Relaxed structures: Ba3Sc4O9

In Ba3Sc4O9, a fraction x of the Ba atoms was replaced by Pb. Every composition used one cell of 16 atoms with 3 of these sites, and the atoms and the lattice relaxed.

Ba3Sc4O9 (R-3m), relaxed in HSE06 (VASP):
{"group": "R-3m", "cell": {"a": 5.787, "c": 23.85}, "sites": [["Ba", "3a", 0, 0, 0], ["Ba", "6c", 0, 0, 0.4204], ["O", "9e", 0, 0.5, 0], ["O", "18h", 0.0109, 0.5055, 0.4436], ["Sc", "6c", 0, 0, 0.1577], ["Sc", "6c", 0, 0, 0.2819]]}

Ba3Sc4O9 (R-3m), relaxed in PBEsol (Quantum ESPRESSO):
{"group": "R-3m", "cell": {"a": 5.755, "c": 23.707}, "sites": [["Ba", "3a", 0, 0, 0], ["Ba", "6c", 0, 0, 0.4212], ["O", "9e", 0, 0.5, 0], ["O", "18h", 0.0103, 0.5051, 0.4435], ["Sc", "6c", 0, 0, 0.1579], ["Sc", "6c", 0, 0, 0.282]]}

Ba3Sc4O9 (R-3m), relaxed in r2SCAN (VASP):
{"group": "R-3m", "cell": {"a": 5.8, "c": 23.874}, "sites": [["Ba", "3a", 0, 0, 0], ["Ba", "6c", 0, 0, 0.4209], ["O", "9e", 0, 0.5, 0], ["O", "18h", 0.0104, 0.5052, 0.4435], ["Sc", "6c", 0, 0, 0.1578], ["Sc", "6c", 0, 0, 0.2821]]}

Ba2PbSc4O9 (R-3m), unstable to distortion according to a learned potential, relaxed in PBEsol (Quantum ESPRESSO):
{"group": "R-3m", "cell": {"a": 5.722, "c": 23.728}, "sites": [["Ba", "6c", 0, 0, 0.421], ["O", "9e", 0, 0.5, 0], ["O", "18h", 0.0109, 0.5054, 0.4437], ["Pb", "3a", 0, 0, 0], ["Sc", "6c", 0, 0, 0.1574], ["Sc", "6c", 0, 0, 0.2819]]}

Ba2PbSc4O9 (R-3m), unstable to distortion according to a learned potential, relaxed in r2SCAN (VASP):
{"group": "R-3m", "cell": {"a": 5.768, "c": 23.891}, "sites": [["Ba", "6c", 0, 0, 0.4207], ["O", "9e", 0, 0.5, 0], ["O", "18h", 0.0109, 0.5055, 0.4436], ["Pb", "3a", 0, 0, 0], ["Sc", "6c", 0, 0, 0.1573], ["Sc", "6c", 0, 0, 0.2819]]}

BaPb2Sc4O9 (R-3m), relaxed in PBEsol (Quantum ESPRESSO):
{"group": "R-3m", "cell": {"a": 5.729, "c": 23.412}, "sites": [["Ba", "3a", 0, 0, 0], ["O", "9e", 0, 0.5, 0], ["O", "18h", 0.009, 0.5045, 0.4425], ["Pb", "6c", 0, 0, 0.4144], ["Sc", "6c", 0, 0, 0.1568], ["Sc", "6c", 0, 0, 0.2793]]}

Pb3Sc4O9 (R-3m), unstable to distortion according to a learned potential, relaxed in PBEsol (Quantum ESPRESSO):
{"group": "R-3m", "cell": {"a": 5.696, "c": 23.414}, "sites": [["O", "9e", 0, 0.5, 0], ["O", "18h", 0.0094, 0.5047, 0.4426], ["Pb", "3a", 0, 0, 0], ["Pb", "6c", 0, 0, 0.4144], ["Sc", "6c", 0, 0, 0.1564], ["Sc", "6c", 0, 0, 0.2794]]}

Pb3Sc4O9 (R-3m), unstable to distortion according to a learned potential, relaxed in r2SCAN (VASP):
{"group": "R-3m", "cell": {"a": 5.745, "c": 23.565}, "sites": [["O", "9e", 0, 0.5, 0], ["O", "18h", 0.0093, 0.5047, 0.4425], ["Pb", "3a", 0, 0, 0], ["Pb", "6c", 0, 0, 0.414], ["Sc", "6c", 0, 0, 0.1562], ["Sc", "6c", 0, 0, 0.2793]]}
